Relaxed surfaces of TiGeSb (P4/nmm)

Miller indices refer to the conventional cell with roughly a = 3.7 Å, c = 8.2 Å. A slab's termination, or an adsorbate's site, needn't be the most stable one. Unless it was free, the lattice is the bulk crystal's, which may come from another functional.

A (001) slab with Cl added as an adsorbate (1 Cl, 4 Ge, 4 Sb and 4 Ti atoms), relaxed in r2SCAN with the first 8 atoms held:
13
Lattice="3.7003 3.7003 0 -3.7003 3.7003 0 0 0 21.0313" pbc="T T F"
Sb -0.925 2.775 6.237
Sb 2.775 2.775 6.237
Ti 0.925 0.925 7.23
Ti 0.925 4.625 7.23
Ge -0.925 0.925 9.266
Ge -2.775 2.775 9.266
Ge 0.925 2.775 9.266
Ge -0.925 4.625 9.266
Ti -0.926 2.775 11.302
Ti 2.775 2.775 11.302
Sb 0.925 0.925 12.321
Sb 0.924 4.625 12.32
Cl 0.923 0.923 14.697

A (001) slab with Cl added as an adsorbate (1 Cl, 4 Ge, 4 Sb and 4 Ti atoms), relaxed in r2SCAN with the first 8 atoms held:
13
Lattice="3.7003 3.7003 0 -3.7003 3.7003 0 0 0 21.0313" pbc="T T F"
Sb -0.925 2.775 6.237
Sb 2.775 2.775 6.237
Ti 0.925 0.925 7.23
Ti 0.925 4.625 7.23
Ge -0.925 0.925 9.266
Ge -2.775 2.775 9.266
Ge 0.925 2.775 9.266
Ge -0.925 4.625 9.266
Ti -0.925 2.775 11.337
Ti -0.925 6.475 11.309
Sb 0.925 0.926 12.229
Sb 0.925 4.626 12.229
Cl -0.925 2.773 13.97

A (001) slab (4 Ge, 4 Sb and 4 Ti atoms), relaxed in HSE06+D4 with the first 8 atoms held:
12
Lattice="3.7003 3.7003 0 -3.7003 3.7003 0 0 0 21.0313" pbc="T T F"
Sb -0.925 2.775 6.237
Sb 2.775 2.775 6.237
Ti 0.925 0.925 7.23
Ti 0.925 4.625 7.23
Ge -0.925 0.925 9.266
Ge -2.775 2.775 9.266
Ge 0.925 2.775 9.266
Ge -0.925 4.625 9.266
Ti -0.925 2.775 11.258
Ti 2.775 2.775 11.258
Sb 0.925 0.925 12.217
Sb 0.925 4.625 12.217

A (001) slab with Cl added as an adsorbate (1 Cl, 4 Ge, 4 Sb and 4 Ti atoms), relaxed in HSE06+D4 with the first 8 atoms held:
13
Lattice="3.7003 3.7003 0 -3.7003 3.7003 0 0 0 21.0313" pbc="T T F"
Sb -0.925 2.775 6.237
Sb 2.775 2.775 6.237
Ti 0.925 0.925 7.23
Ti 0.925 4.625 7.23
Ge -0.925 0.925 9.266
Ge -2.775 2.775 9.266
Ge 0.925 2.775 9.266
Ge -0.925 4.625 9.266
Ti -0.925 2.775 11.27
Ti 2.775 2.775 11.27
Sb 0.925 0.925 12.236
Sb 0.926 4.626 12.177
Cl 0.922 0.922 14.6
